Relaxed crystal structures

Na4Bi2O5 (P-1), relaxed in HSE06:
{"group": "P-1", "cell": {"a": 5.255, "b": 8.725, "c": 8.88, "alpha": 102.37, "beta": 106.8, "gamma": 107.55}, "sites": [["Na", "2i", 0.0784, 0.0018, 0.1744], ["Na", "2i", 0.1025, 0.6991, 0.5376], ["Na", "2i", 0.1169, 0.3802, 0.8695], ["Na", "2i", 0.3817, 0.7956, 0.9506], ["Bi", "2i", 0.3623, 0.4358, 0.2664], ["Bi", "2i", 0.3901, 0.1237, 0.6277], ["O", "2i", 0.1476, 0.2265, 0.0602], ["O", "2i", 0.2181, 0.8753, 0.38], ["O", "2i", 0.2282, 0.546, 0.7053], ["O", "2i", 0.3499, 0.9769, 0.7733], ["O", "2i", 0.3669, 0.6217, 0.1501]]}
